Relaxed structures from a DFT study of these cases:
- a 2-atom Mn cluster on bare GaN(10-10)
- a single Mn adatom on bare GaN(10-10)
- a 3-atom Mn cluster on bare GaN(10-10)
- a 4-atom Mn cluster on bare GaN(10-10)
- a 5-atom Mn cluster on bare GaN(10-10)
- a 6-atom Mn cluster on bare GaN(10-10)

They can include metastable forms and reference structures, such as a clean host or a free molecule. Learned potentials proposed many of the starting structures, and made any amorphous part.

A slab (Ga48MnN48, net moment 5 μB), relaxed in r2SCAN+rVV10 with the first 48 atoms held:
97
Lattice="10.8451 0 0 -4.9375 9.0948 0 0 0 27.6" pbc="T T F"
N 8.517 0.959 2
N 0.464 2.475 2
N 3.256 3.991 2
N 6.048 5.507 2
N -2.005 7.022 2
N 0.787 8.538 2
Ga 1.319 0.9 2.248
Ga 4.111 2.416 2.248
Ga 6.903 3.932 2.248
Ga -1.15 5.448 2.248
Ga 1.642 6.964 2.248
Ga 4.434 8.479 2.248
Ga 6.825 0.746 2.797
Ga -1.228 2.262 2.797
Ga 1.564 3.778 2.797
Ga 4.356 5.293 2.797
Ga -3.697 6.809 2.797
Ga -0.904 8.325 2.797
N 3.105 0.939 2.882
N 5.898 2.455 2.882
N -2.156 3.97 2.882
N 0.637 5.486 2.882
N 3.429 7.002 2.882
N -4.624 8.518 2.882
N 7.118 0.207 4.729
N -0.935 1.723 4.729
N 1.857 3.238 4.729
N 4.649 4.754 4.729
N -3.404 6.27 4.729
N -0.612 7.786 4.729
Ga -0.011 0.02 4.779
Ga 2.781 1.536 4.779
Ga 5.573 3.052 4.779
Ga -2.48 4.567 4.779
Ga 0.312 6.083 4.779
Ga 3.105 7.599 4.779
N 1.699 0.199 5.649
Ga 8.215 1.514 5.622
N 4.491 1.715 5.649
Ga 0.162 3.03 5.622
N 7.284 3.231 5.649
Ga 2.955 4.546 5.622
N -0.77 4.747 5.649
Ga 5.747 6.062 5.622
N 2.023 6.263 5.649
Ga -2.306 7.578 5.622
N 4.815 7.778 5.649
Ga 0.486 9.093 5.622
Ga 1.401 0.752 7.512
N 8.519 0.955 7.478
Ga 4.184 2.28 7.504
N 0.471 2.473 7.481
Ga 6.975 3.8 7.493
N 3.265 3.999 7.484
Ga -1.075 5.312 7.504
N 6.048 5.507 7.475
Ga 1.721 6.814 7.513
N -2.017 7.019 7.484
Ga 4.515 8.331 7.509
N 0.785 8.531 7.481
Ga 6.813 0.762 8.341
Ga -1.234 2.28 8.341
Ga 1.556 3.812 8.349
Ga -0.928 8.351 8.349
N 3.099 0.97 8.41
N 5.899 2.476 8.399
N 8.671 3.981 8.399
Ga 4.356 5.345 8.387
N 0.614 5.508 8.41
Ga 7.106 6.837 8.386
N 3.41 7.036 8.401
N -4.642 8.552 8.401
N 7.132 0.18 10.249
N -0.92 1.696 10.248
N 4.666 4.747 10.237
N 7.439 6.252 10.236
Ga 2.796 1.505 10.345
Ga 5.541 3.033 10.264
N 1.867 3.213 10.253
Ga -2.446 4.584 10.262
Ga 0.331 6.054 10.345
Ga 3.16 7.547 10.342
N -0.596 7.763 10.253
Ga 5.911 9.04 10.342
Ga 5.344 0.141 10.876
Ga 8.157 1.623 10.868
Ga 0.087 3.175 10.876
Ga 2.892 4.694 10.871
Ga -2.395 7.71 10.871
N 1.702 0.2 11.133
N 4.505 1.73 11.15
N -0.789 4.743 11.15
N 2.021 6.262 11.132
N 4.824 7.763 11.142
N 7.283 3.232 11.178
Ga 5.711 6.129 11.301
Mn 6.718 4.286 12.802

A slab (Ga48MnN48, net moment 5 μB), relaxed in PBEsol with the first 48 atoms held:
97
Lattice="10.8451 0 0 -4.9375 9.0948 0 0 0 27.6" pbc="T T F"
N 8.517 0.959 2
N 0.464 2.475 2
N 3.256 3.991 2
N 6.048 5.507 2
N -2.005 7.022 2
N 0.787 8.538 2
Ga 1.319 0.9 2.248
Ga 4.111 2.416 2.248
Ga 6.903 3.932 2.248
Ga -1.15 5.448 2.248
Ga 1.642 6.964 2.248
Ga 4.434 8.479 2.248
Ga 6.825 0.746 2.797
Ga -1.228 2.262 2.797
Ga 1.564 3.778 2.797
Ga 4.356 5.293 2.797
Ga -3.697 6.809 2.797
Ga -0.904 8.325 2.797
N 3.105 0.939 2.882
N 5.898 2.455 2.882
N -2.156 3.97 2.882
N 0.637 5.486 2.882
N 3.429 7.002 2.882
N -4.624 8.518 2.882
N 7.118 0.207 4.729
N -0.935 1.723 4.729
N 1.857 3.238 4.729
N 4.649 4.754 4.729
N -3.404 6.27 4.729
N -0.612 7.786 4.729
Ga -0.011 0.02 4.779
Ga 2.781 1.536 4.779
Ga 5.573 3.052 4.779
Ga -2.48 4.567 4.779
Ga 0.312 6.083 4.779
Ga 3.105 7.599 4.779
N 1.699 0.199 5.649
Ga 8.215 1.514 5.622
N 4.491 1.715 5.649
Ga 0.162 3.03 5.622
N 7.284 3.231 5.649
Ga 2.955 4.546 5.622
N -0.77 4.747 5.649
Ga 5.747 6.062 5.622
N 2.023 6.263 5.649
Ga -2.306 7.578 5.622
N 4.815 7.778 5.649
Ga 0.486 9.093 5.622
Ga 1.401 0.753 7.516
N 8.519 0.955 7.482
Ga 4.184 2.28 7.508
N 0.471 2.474 7.485
Ga 6.975 3.8 7.497
N 3.265 4 7.487
Ga -1.075 5.312 7.508
N 6.048 5.507 7.478
Ga 1.721 6.814 7.516
N -2.018 7.02 7.486
Ga 4.515 8.33 7.512
N 0.784 8.532 7.485
Ga 6.814 0.761 8.351
N 3.099 0.971 8.42
Ga -1.234 2.279 8.351
N 5.899 2.476 8.409
Ga 1.556 3.812 8.358
N 8.67 3.981 8.409
Ga 4.355 5.345 8.394
N 0.613 5.509 8.42
Ga 7.106 6.838 8.394
N 3.408 7.037 8.411
Ga -0.929 8.35 8.358
N -4.643 8.554 8.411
N 4.666 4.747 10.245
N 7.438 6.252 10.245
N 7.133 0.174 10.261
N -0.917 1.692 10.261
Ga 5.537 3.031 10.274
N 1.869 3.211 10.263
Ga -2.443 4.587 10.274
N -0.596 7.761 10.263
Ga 2.797 1.503 10.356
Ga 0.331 6.052 10.356
Ga 3.164 7.543 10.355
Ga 5.912 9.035 10.355
Ga 5.341 0.144 10.882
Ga 8.159 1.618 10.879
Ga 0.085 3.178 10.882
Ga 2.89 4.698 10.878
Ga -2.398 7.714 10.878
N 1.7 0.204 11.157
N 4.503 1.732 11.173
N 7.284 3.23 11.201
N -0.791 4.746 11.173
N 2.018 6.265 11.156
N 4.824 7.763 11.17
Ga 5.713 6.123 11.317
Mn 6.714 4.286 12.754

A slab (Ga48MnN48, net moment 5 μB), relaxed in rev-vdW-DF2 with the first 48 atoms held:
97
Lattice="10.8451 0 0 -4.9375 9.0948 0 0 0 27.6" pbc="T T F"
N 8.517 0.959 2
N 0.464 2.475 2
N 3.256 3.991 2
N 6.048 5.507 2
N -2.005 7.022 2
N 0.787 8.538 2
Ga 1.319 0.9 2.248
Ga 4.111 2.416 2.248
Ga 6.903 3.932 2.248
Ga -1.15 5.448 2.248
Ga 1.642 6.964 2.248
Ga 4.434 8.479 2.248
Ga 6.825 0.746 2.797
Ga -1.228 2.262 2.797
Ga 1.564 3.778 2.797
Ga 4.356 5.293 2.797
Ga -3.697 6.809 2.797
Ga -0.904 8.325 2.797
N 3.105 0.939 2.882
N 5.898 2.455 2.882
N -2.156 3.97 2.882
N 0.637 5.486 2.882
N 3.429 7.002 2.882
N -4.624 8.518 2.882
N 7.118 0.207 4.729
N -0.935 1.723 4.729
N 1.857 3.238 4.729
N 4.649 4.754 4.729
N -3.404 6.27 4.729
N -0.612 7.786 4.729
Ga -0.011 0.02 4.779
Ga 2.781 1.536 4.779
Ga 5.573 3.052 4.779
Ga -2.48 4.567 4.779
Ga 0.312 6.083 4.779
Ga 3.105 7.599 4.779
N 1.699 0.199 5.649
Ga 8.215 1.514 5.622
N 4.491 1.715 5.649
Ga 0.162 3.03 5.622
N 7.284 3.231 5.649
Ga 2.955 4.546 5.622
N -0.77 4.747 5.649
Ga 5.747 6.062 5.622
N 2.023 6.263 5.649
Ga -2.306 7.578 5.622
N 4.815 7.778 5.649
Ga 0.486 9.093 5.622
Ga 1.403 0.749 7.535
N 8.518 0.956 7.496
Ga 4.185 2.276 7.527
N 0.47 2.475 7.499
Ga 6.977 3.796 7.516
N 3.265 4.001 7.502
Ga -1.073 5.31 7.527
N 6.047 5.508 7.493
Ga 1.723 6.811 7.535
N -2.018 7.021 7.502
Ga 4.517 8.327 7.53
N 0.784 8.533 7.499
Ga 6.816 0.757 8.384
Ga -1.232 2.275 8.384
N 5.899 2.476 8.446
Ga 1.558 3.807 8.392
N 8.671 3.981 8.445
Ga 4.358 5.339 8.429
Ga 7.109 6.833 8.429
N 3.409 7.037 8.448
Ga -0.926 8.346 8.392
N -4.643 8.553 8.448
N 3.099 0.97 8.458
N 0.614 5.509 8.458
N 7.133 0.174 10.305
N -0.916 1.692 10.305
Ga 5.543 3.029 10.325
N 1.868 3.212 10.309
Ga -2.445 4.58 10.325
N 4.671 4.751 10.295
N 7.432 6.25 10.295
N -0.595 7.762 10.31
Ga 2.798 1.5 10.41
Ga 0.333 6.049 10.41
Ga 3.164 7.54 10.407
Ga 5.913 9.033 10.407
Ga 5.346 0.136 10.971
Ga 8.166 1.604 10.969
Ga 0.089 3.17 10.971
Ga 2.897 4.688 10.963
Ga -2.394 7.703 10.963
N 1.699 0.204 11.232
N 4.503 1.737 11.248
N -0.795 4.749 11.248
N 2.019 6.265 11.232
N 4.82 7.77 11.247
N 7.285 3.228 11.273
Ga 5.715 6.121 11.401
Mn 6.724 4.267 12.876

A slab (Ga48Mn2N48), relaxed in r2SCAN+rVV10 with the first 48 atoms held:
98
Lattice="10.8451 0 0 -4.9375 9.0948 0 0 0 27.6" pbc="T T F"
N 8.517 0.959 2
N 0.464 2.475 2
N 3.256 3.991 2
N 6.048 5.507 2
N -2.005 7.022 2
N 0.787 8.538 2
Ga 1.319 0.9 2.248
Ga 4.111 2.416 2.248
Ga 6.903 3.932 2.248
Ga -1.15 5.448 2.248
Ga 1.642 6.964 2.248
Ga 4.434 8.479 2.248
Ga 6.825 0.746 2.797
Ga -1.228 2.262 2.797
Ga 1.564 3.778 2.797
Ga 4.356 5.293 2.797
Ga -3.697 6.809 2.797
Ga -0.904 8.325 2.797
N 3.105 0.939 2.882
N 5.898 2.455 2.882
N -2.156 3.97 2.882
N 0.637 5.486 2.882
N 3.429 7.002 2.882
N -4.624 8.518 2.882
N 7.118 0.207 4.729
N -0.935 1.723 4.729
N 1.857 3.238 4.729
N 4.649 4.754 4.729
N -3.404 6.27 4.729
N -0.612 7.786 4.729
Ga -0.011 0.02 4.779
Ga 2.781 1.536 4.779
Ga 5.573 3.052 4.779
Ga -2.48 4.567 4.779
Ga 0.312 6.083 4.779
Ga 3.105 7.599 4.779
N 1.699 0.199 5.649
Ga 8.215 1.514 5.622
N 4.491 1.715 5.649
Ga 0.162 3.03 5.622
N 7.284 3.231 5.649
Ga 2.955 4.546 5.622
N -0.77 4.747 5.649
Ga 5.747 6.062 5.622
N 2.023 6.263 5.649
Ga -2.306 7.578 5.622
N 4.815 7.778 5.649
Ga 0.486 9.093 5.622
Ga 1.398 0.748 7.511
N 8.503 0.954 7.483
Ga 4.195 2.266 7.511
N 0.462 2.468 7.479
Ga 6.98 3.792 7.508
N 3.262 3.988 7.479
Ga -1.083 5.32 7.491
N 6.06 5.515 7.483
Ga 1.713 6.838 7.491
N -1.998 7.033 7.478
Ga 4.51 8.338 7.508
N 0.775 8.538 7.478
Ga 9.599 2.274 8.345
Ga 1.562 3.781 8.338
Ga 4.356 5.315 8.345
Ga 6.78 0.769 8.383
N 3.083 0.98 8.399
N 5.887 2.491 8.406
N -2.15 3.996 8.407
N 0.633 5.492 8.392
Ga -3.691 6.86 8.383
N 3.404 7.011 8.407
Ga -0.931 8.374 8.412
N 6.196 8.547 8.406
N 7.124 0.19 10.238
Ga 0.303 6.101 10.205
N -3.394 6.256 10.238
N -0.608 7.78 10.225
Ga 2.832 1.44 10.349
N -0.917 1.696 10.255
Ga 5.585 2.977 10.349
N 1.871 3.212 10.255
Ga 8.332 4.544 10.283
N 4.66 4.724 10.256
Ga 3.143 7.615 10.283
Ga -4.894 9.065 10.349
Ga 8.13 1.646 10.871
Ga 0.101 3.139 10.876
Ga 2.898 4.657 10.875
Ga 5.684 6.206 10.87
N 1.713 0.173 11.133
N 4.504 1.689 11.133
N 7.295 3.236 11.145
N 4.803 7.771 11.146
Ga 5.383 0.049 11.246
N -0.763 4.756 11.184
N 2.011 6.262 11.183
Ga -2.324 7.639 11.247
Mn -1.123 5.934 12.803
Mn 1.22 7.206 12.802

A slab (Ga48Mn2N48), relaxed in r2SCAN+rVV10 with the first 48 atoms held:
98
Lattice="10.8451 0 0 -4.9375 9.0948 0 0 0 27.6" pbc="T T F"
N 8.517 0.959 2
N 0.464 2.475 2
N 3.256 3.991 2
N 6.048 5.507 2
N -2.005 7.022 2
N 0.787 8.538 2
Ga 1.319 0.9 2.248
Ga 4.111 2.416 2.248
Ga 6.903 3.932 2.248
Ga -1.15 5.448 2.248
Ga 1.642 6.964 2.248
Ga 4.434 8.479 2.248
Ga 6.825 0.746 2.797
Ga -1.228 2.262 2.797
Ga 1.564 3.778 2.797
Ga 4.356 5.293 2.797
Ga -3.697 6.809 2.797
Ga -0.904 8.325 2.797
N 3.105 0.939 2.882
N 5.898 2.455 2.882
N -2.156 3.97 2.882
N 0.637 5.486 2.882
N 3.429 7.002 2.882
N -4.624 8.518 2.882
N 7.118 0.207 4.729
N -0.935 1.723 4.729
N 1.857 3.238 4.729
N 4.649 4.754 4.729
N -3.404 6.27 4.729
N -0.612 7.786 4.729
Ga -0.011 0.02 4.779
Ga 2.781 1.536 4.779
Ga 5.573 3.052 4.779
Ga -2.48 4.567 4.779
Ga 0.312 6.083 4.779
Ga 3.105 7.599 4.779
N 1.699 0.199 5.649
Ga 8.215 1.514 5.622
N 4.491 1.715 5.649
Ga 0.162 3.03 5.622
N 7.284 3.231 5.649
Ga 2.955 4.546 5.622
N -0.77 4.747 5.649
Ga 5.747 6.062 5.622
N 2.023 6.263 5.649
Ga -2.306 7.578 5.622
N 4.815 7.778 5.649
Ga 0.486 9.093 5.622
Ga 1.418 0.763 7.494
N 8.506 0.943 7.475
Ga 4.184 2.272 7.537
N 0.483 2.475 7.475
Ga 6.944 3.793 7.478
N 3.263 4.001 7.497
Ga -1.056 5.338 7.478
N 6.042 5.512 7.471
Ga 1.723 6.823 7.537
N -2.006 7.031 7.471
Ga 4.496 8.321 7.494
N 0.775 8.537 7.496
Ga -1.231 2.268 8.3
N -2.151 3.962 8.282
N -4.642 8.55 8.347
Ga 6.803 0.77 8.365
N 5.893 2.489 8.44
Ga 1.557 3.81 8.365
Ga 4.365 5.338 8.405
N 0.61 5.508 8.442
Ga -3.714 6.841 8.389
Ga -0.946 8.343 8.403
N 3.075 0.967 8.451
N 3.421 7.042 8.451
Ga 8.37 4.554 10.057
N -0.935 1.724 10.213
N -3.386 6.24 10.163
Ga -4.932 9.085 10.181
N 7.15 0.205 10.288
N 1.839 3.212 10.289
N 4.646 4.75 10.271
N -0.606 7.787 10.268
Ga 2.759 1.464 10.398
Ga 5.568 3.055 10.376
Ga 0.312 6.09 10.376
Ga 3.177 7.577 10.399
Ga 5.346 0.148 10.896
Ga 8.135 1.705 10.871
Ga 0.046 3.202 10.873
Ga 2.872 4.694 10.896
N 1.618 0.155 11.195
N 4.48 1.722 11.162
N 7.327 3.335 11.171
N -0.883 4.768 11.174
N 2.022 6.276 11.163
N 4.896 7.82 11.193
Ga 5.753 6.012 11.291
Ga -2.265 7.554 11.291
Mn -2.855 5.307 12.479
Mn 6.474 8.042 12.617

A slab (Ga48Mn2N48), relaxed in r2SCAN+rVV10 with the first 48 atoms held:
98
Lattice="10.8451 0 0 -4.9375 9.0948 0 0 0 27.6" pbc="T T F"
N 8.517 0.959 2
N 0.464 2.475 2
N 3.256 3.991 2
N 6.048 5.507 2
N -2.005 7.022 2
N 0.787 8.538 2
Ga 1.319 0.9 2.248
Ga 4.111 2.416 2.248
Ga 6.903 3.932 2.248
Ga -1.15 5.448 2.248
Ga 1.642 6.964 2.248
Ga 4.434 8.479 2.248
Ga 6.825 0.746 2.797
Ga -1.228 2.262 2.797
Ga 1.564 3.778 2.797
Ga 4.356 5.293 2.797
Ga -3.697 6.809 2.797
Ga -0.904 8.325 2.797
N 3.105 0.939 2.882
N 5.898 2.455 2.882
N -2.156 3.97 2.882
N 0.637 5.486 2.882
N 3.429 7.002 2.882
N -4.624 8.518 2.882
N 7.118 0.207 4.729
N -0.935 1.723 4.729
N 1.857 3.238 4.729
N 4.649 4.754 4.729
N -3.404 6.27 4.729
N -0.612 7.786 4.729
Ga -0.011 0.02 4.779
Ga 2.781 1.536 4.779
Ga 5.573 3.052 4.779
Ga -2.48 4.567 4.779
Ga 0.312 6.083 4.779
Ga 3.105 7.599 4.779
N 1.699 0.199 5.649
Ga 8.215 1.514 5.622
N 4.491 1.715 5.649
Ga 0.162 3.03 5.622
N 7.284 3.231 5.649
Ga 2.955 4.546 5.622
N -0.77 4.747 5.649
Ga 5.747 6.062 5.622
N 2.023 6.263 5.649
Ga -2.306 7.578 5.622
N 4.815 7.778 5.649
Ga 0.486 9.093 5.622
Ga 1.387 0.766 7.492
N 8.523 0.955 7.482
Ga 4.189 2.283 7.49
N 0.47 2.485 7.481
Ga 6.974 3.802 7.505
N 3.261 3.991 7.475
Ga -1.073 5.301 7.511
N 6.04 5.514 7.494
Ga 1.723 6.821 7.509
N -2.009 7.015 7.476
Ga 4.515 8.326 7.509
N 0.783 8.536 7.481
Ga 6.816 0.761 8.346
Ga -1.242 2.3 8.346
N 3.102 0.951 8.382
N 5.879 2.466 8.403
Ga 1.563 3.838 8.374
N 8.665 3.995 8.408
Ga 4.318 5.32 8.398
N 0.618 5.523 8.395
Ga -3.697 6.836 8.384
N 3.413 7.035 8.407
Ga -0.925 8.322 8.364
N -4.626 8.547 8.403
Ga 2.77 1.535 10.2
N 9.919 1.693 10.247
N 1.876 3.233 10.214
N -0.607 7.754 10.238
N 7.138 0.172 10.257
Ga 5.609 3.067 10.276
Ga -2.466 4.542 10.344
N 4.647 4.733 10.257
Ga 0.372 6.036 10.338
N -3.373 6.267 10.275
Ga 5.886 9.067 10.289
Ga 3.122 7.514 10.354
Ga 5.367 0.082 10.871
Ga 8.139 1.656 10.877
Ga 0.105 3.175 10.86
Ga 5.675 6.188 10.881
N 1.687 0.233 11.118
N -0.766 4.74 11.115
N 2.038 6.227 11.141
N 4.827 7.776 11.14
N 4.49 1.7 11.156
N 7.269 3.225 11.151
Ga -2.303 7.604 11.165
Ga 2.917 4.585 11.314
Mn 3.83 2.606 12.847
Mn 2.233 0.393 12.98

A slab (Ga48Mn2N48), relaxed in r2SCAN+rVV10 with the first 48 atoms held:
98
Lattice="10.8451 0 0 -4.9375 9.0948 0 0 0 27.6" pbc="T T F"
N 8.517 0.959 2
N 0.464 2.475 2
N 3.256 3.991 2
N 6.048 5.507 2
N -2.005 7.022 2
N 0.787 8.538 2
Ga 1.319 0.9 2.248
Ga 4.111 2.416 2.248
Ga 6.903 3.932 2.248
Ga -1.15 5.448 2.248
Ga 1.642 6.964 2.248
Ga 4.434 8.479 2.248
Ga 6.825 0.746 2.797
Ga -1.228 2.262 2.797
Ga 1.564 3.778 2.797
Ga 4.356 5.293 2.797
Ga -3.697 6.809 2.797
Ga -0.904 8.325 2.797
N 3.105 0.939 2.882
N 5.898 2.455 2.882
N -2.156 3.97 2.882
N 0.637 5.486 2.882
N 3.429 7.002 2.882
N -4.624 8.518 2.882
N 7.118 0.207 4.729
N -0.935 1.723 4.729
N 1.857 3.238 4.729
N 4.649 4.754 4.729
N -3.404 6.27 4.729
N -0.612 7.786 4.729
Ga -0.011 0.02 4.779
Ga 2.781 1.536 4.779
Ga 5.573 3.052 4.779
Ga -2.48 4.567 4.779
Ga 0.312 6.083 4.779
Ga 3.105 7.599 4.779
N 1.699 0.199 5.649
Ga 8.215 1.514 5.622
N 4.491 1.715 5.649
Ga 0.162 3.03 5.622
N 7.284 3.231 5.649
Ga 2.955 4.546 5.622
N -0.77 4.747 5.649
Ga 5.747 6.062 5.622
N 2.023 6.263 5.649
Ga -2.306 7.578 5.622
N 4.815 7.778 5.649
Ga 0.486 9.093 5.622
Ga 1.389 0.775 7.491
N 8.524 0.969 7.478
Ga 4.186 2.276 7.507
N 0.451 2.474 7.478
Ga 6.983 3.779 7.511
N 3.242 3.985 7.484
Ga -1.065 5.298 7.511
N 6.046 5.5 7.479
Ga 1.719 6.824 7.507
N -1.998 7.02 7.479
Ga 4.501 8.352 7.491
N 0.799 8.547 7.484
Ga 4.339 5.306 8.344
Ga -3.699 6.814 8.338
Ga -0.905 8.347 8.344
Ga 6.831 0.797 8.382
N 3.081 0.948 8.406
Ga -1.254 2.311 8.412
N 5.871 2.484 8.406
Ga 1.518 3.801 8.382
N -2.178 4.012 8.398
N 0.626 5.524 8.406
N 3.434 7.028 8.406
N -4.628 8.524 8.392
Ga -0.021 0.038 10.207
N 7.126 0.192 10.238
N -0.932 1.718 10.227
N 1.865 3.223 10.237
Ga 2.819 1.551 10.281
Ga 5.627 3.002 10.349
Ga 8.415 4.474 10.348
N 4.667 4.728 10.255
Ga 0.323 6.01 10.348
N -3.39 6.244 10.255
Ga 3.071 7.575 10.281
N -0.601 7.757 10.255
Ga 5.359 0.144 10.869
Ga 2.868 4.68 10.869
Ga 5.684 6.172 10.874
Ga -2.364 7.691 10.873
N 4.478 1.71 11.148
N 7.295 3.208 11.136
N -0.759 4.724 11.135
N 2.033 6.271 11.147
N 1.687 0.202 11.183
Ga 8.194 1.579 11.243
Ga 0.121 3.085 11.243
N 4.819 7.79 11.184
Mn 0.918 1.156 12.81
Mn 4.439 8.956 12.811

A slab (Ga48Mn2N48), relaxed in r2SCAN+rVV10 with the first 48 atoms held:
98
Lattice="10.8451 0 0 -4.9375 9.0948 0 0 0 27.6" pbc="T T F"
N 8.517 0.959 2
N 0.464 2.475 2
N 3.256 3.991 2
N 6.048 5.507 2
N -2.005 7.022 2
N 0.787 8.538 2
Ga 1.319 0.9 2.248
Ga 4.111 2.416 2.248
Ga 6.903 3.932 2.248
Ga -1.15 5.448 2.248
Ga 1.642 6.964 2.248
Ga 4.434 8.479 2.248
Ga 6.825 0.746 2.797
Ga -1.228 2.262 2.797
Ga 1.564 3.778 2.797
Ga 4.356 5.293 2.797
Ga -3.697 6.809 2.797
Ga -0.904 8.325 2.797
N 3.105 0.939 2.882
N 5.898 2.455 2.882
N -2.156 3.97 2.882
N 0.637 5.486 2.882
N 3.429 7.002 2.882
N -4.624 8.518 2.882
N 7.118 0.207 4.729
N -0.935 1.723 4.729
N 1.857 3.238 4.729
N 4.649 4.754 4.729
N -3.404 6.27 4.729
N -0.612 7.786 4.729
Ga -0.011 0.02 4.779
Ga 2.781 1.536 4.779
Ga 5.573 3.052 4.779
Ga -2.48 4.567 4.779
Ga 0.312 6.083 4.779
Ga 3.105 7.599 4.779
N 1.699 0.199 5.649
Ga 8.215 1.514 5.622
N 4.491 1.715 5.649
Ga 0.162 3.03 5.622
N 7.284 3.231 5.649
Ga 2.955 4.546 5.622
N -0.77 4.747 5.649
Ga 5.747 6.062 5.622
N 2.023 6.263 5.649
Ga -2.306 7.578 5.622
N 4.815 7.778 5.649
Ga 0.486 9.093 5.622
Ga 1.396 0.767 7.5
N 8.517 0.958 7.474
Ga 4.191 2.266 7.515
N 0.453 2.473 7.481
Ga 6.983 3.782 7.51
N 3.254 3.985 7.482
Ga -1.068 5.299 7.514
N 6.049 5.502 7.479
Ga 1.714 6.827 7.505
N -1.997 7.02 7.482
Ga 4.504 8.345 7.492
N 0.795 8.547 7.483
Ga 1.541 3.803 8.349
Ga 4.345 5.309 8.345
Ga -3.701 6.822 8.341
Ga -0.913 8.358 8.35
Ga 6.826 0.798 8.39
N 3.082 0.96 8.414
Ga 9.572 2.292 8.384
N 5.877 2.489 8.406
N -2.176 4.006 8.404
N 0.63 5.516 8.411
N 3.429 7.022 8.4
N 6.207 8.525 8.388
Ga 0.028 0.045 10.235
N 7.127 0.197 10.232
N 9.915 1.707 10.222
Ga 2.801 1.508 10.347
N 1.876 3.217 10.253
N 4.67 4.728 10.257
Ga 0.326 6.05 10.346
N 7.454 6.238 10.254
Ga 3.063 7.586 10.264
N -0.605 7.759 10.254
Ga 5.64 2.994 10.354
Ga 8.377 4.478 10.353
Ga 5.36 0.146 10.87
Ga 0.074 3.162 10.865
Ga 2.879 4.689 10.875
Ga 5.687 6.175 10.877
Ga -2.385 7.718 10.877
N 4.488 1.714 11.142
N -0.767 4.745 11.138
N 2.035 6.275 11.149
N 4.808 7.793 11.147
N 1.674 0.194 11.154
N 7.307 3.187 11.153
Ga 8.203 1.541 11.34
Mn 4.453 8.821 12.806
Mn 5.675 8.796 15.101

A slab (Ga48Mn2N48), relaxed in PBEsol with the first 48 atoms held:
98
Lattice="10.8451 0 0 -4.9375 9.0948 0 0 0 27.6" pbc="T T F"
N 8.517 0.959 2
N 0.464 2.475 2
N 3.256 3.991 2
N 6.048 5.507 2
N -2.005 7.022 2
N 0.787 8.538 2
Ga 1.319 0.9 2.248
Ga 4.111 2.416 2.248
Ga 6.903 3.932 2.248
Ga -1.15 5.448 2.248
Ga 1.642 6.964 2.248
Ga 4.434 8.479 2.248
Ga 6.825 0.746 2.797
Ga -1.228 2.262 2.797
Ga 1.564 3.778 2.797
Ga 4.356 5.293 2.797
Ga -3.697 6.809 2.797
Ga -0.904 8.325 2.797
N 3.105 0.939 2.882
N 5.898 2.455 2.882
N -2.156 3.97 2.882
N 0.637 5.486 2.882
N 3.429 7.002 2.882
N -4.624 8.518 2.882
N 7.118 0.207 4.729
N -0.935 1.723 4.729
N 1.857 3.238 4.729
N 4.649 4.754 4.729
N -3.404 6.27 4.729
N -0.612 7.786 4.729
Ga -0.011 0.02 4.779
Ga 2.781 1.536 4.779
Ga 5.573 3.052 4.779
Ga -2.48 4.567 4.779
Ga 0.312 6.083 4.779
Ga 3.105 7.599 4.779
N 1.699 0.199 5.649
Ga 8.215 1.514 5.622
N 4.491 1.715 5.649
Ga 0.162 3.03 5.622
N 7.284 3.231 5.649
Ga 2.955 4.546 5.622
N -0.77 4.747 5.649
Ga 5.747 6.062 5.622
N 2.023 6.263 5.649
Ga -2.306 7.578 5.622
N 4.815 7.778 5.649
Ga 0.486 9.093 5.622
Ga 1.394 0.777 7.492
N 8.521 0.966 7.476
Ga 4.186 2.274 7.516
N 0.455 2.476 7.476
Ga 6.98 3.778 7.514
N 3.241 3.985 7.49
Ga -1.063 5.299 7.514
N 6.044 5.498 7.482
Ga 1.72 6.823 7.516
N -1.995 7.021 7.482
Ga 4.497 8.349 7.492
N 0.8 8.547 7.49
Ga -3.694 6.805 8.344
Ga 6.832 0.796 8.396
N 3.077 0.949 8.426
Ga -1.257 2.316 8.397
N 5.873 2.484 8.417
Ga 1.518 3.799 8.396
N -2.18 4.016 8.404
Ga 4.338 5.306 8.357
N 0.625 5.523 8.417
N 3.435 7.031 8.426
Ga -0.905 8.348 8.357
N -4.622 8.515 8.382
Ga -0.021 0.04 10.176
N -0.932 1.717 10.196
N 7.131 0.199 10.258
Ga 2.822 1.561 10.308
N 1.856 3.223 10.258
N 4.671 4.725 10.271
N -3.386 6.237 10.266
Ga 3.061 7.579 10.308
N -0.6 7.751 10.271
Ga 5.637 2.998 10.363
Ga -2.424 4.465 10.362
Ga 0.323 6.001 10.363
Ga 5.358 0.146 10.878
Ga 2.866 4.681 10.878
Ga 5.688 6.17 10.89
Ga -2.365 7.686 10.89
N 1.679 0.202 11.209
N 4.482 1.713 11.171
N 7.301 3.204 11.165
N -0.757 4.717 11.165
N 2.029 6.269 11.171
N 4.824 7.797 11.21
Ga 8.218 1.577 11.265
Ga 0.108 3.062 11.265
Mn 0.723 1.052 12.685
Mn 4.633 9.062 12.685
